Relaxed surfaces of K2CuP (Cmcm)

Miller indices refer to the conventional cell with roughly a = 9.9 Å, b = 7.4 Å, c = 5.7 Å. A slab's termination, or an adsorbate's site, needn't be the most stable one. Unless it was free, the lattice is the bulk crystal's, which may come from another functional.

A (100) slab (6 Cu, 12 K and 6 P atoms), relaxed in r2SCAN:
24
Lattice="5.7157 0 0 0 7.3973 0 0 0 28.7148" pbc="T T F"
K 4.287 2.258 7.774
K 1.429 5.139 7.774
P 1.429 1.71 9.427
P 4.287 5.687 9.427
Cu 0 0 9.5
Cu 2.858 0 9.5
K 4.287 2.674 11.095
K 1.429 4.723 11.095
K 1.429 1.06 12.701
K 4.287 6.337 12.701
P 4.287 1.992 14.357
Cu 0 3.699 14.357
Cu 2.858 3.699 14.357
P 1.429 5.406 14.357
K 1.429 1.06 16.014
K 4.287 6.337 16.014
K 4.287 2.674 17.62
K 1.429 4.723 17.62
Cu 0 0 19.214
Cu 2.858 0 19.214
P 1.429 1.71 19.288
P 4.287 5.687 19.288
K 4.287 2.258 20.941
K 1.429 5.139 20.941

A (110) slab (6 Cu, 12 K and 6 P atoms), relaxed in r2SCAN:
24
Lattice="5.7157 0 0 0 6.1582 0 0 0 33.0221" pbc="T T F"
K 1.429 0.112 8.121
P 1.429 2.951 9.408
K 4.287 4.341 9.44
Cu 2.868 1.758 10.623
Cu 5.706 1.758 10.623
K 1.429 5.056 11.814
P 4.287 0.639 11.917
K 4.287 3.673 13.374
K 1.429 1.507 13.712
P 1.429 4.479 15.165
K 4.287 0.155 15.39
Cu 0 3.431 16.511
Cu 2.858 3.431 16.511
K 1.429 0.548 17.632
P 4.287 2.382 17.857
K 4.287 5.354 19.31
K 1.429 3.188 19.648
P 1.429 0.064 21.105
K 4.287 1.805 21.209
Cu 0.01 5.103 22.399
Cu 2.848 5.103 22.399
K 1.429 2.52 23.582
P 4.287 3.91 23.614
K 4.287 0.591 24.901
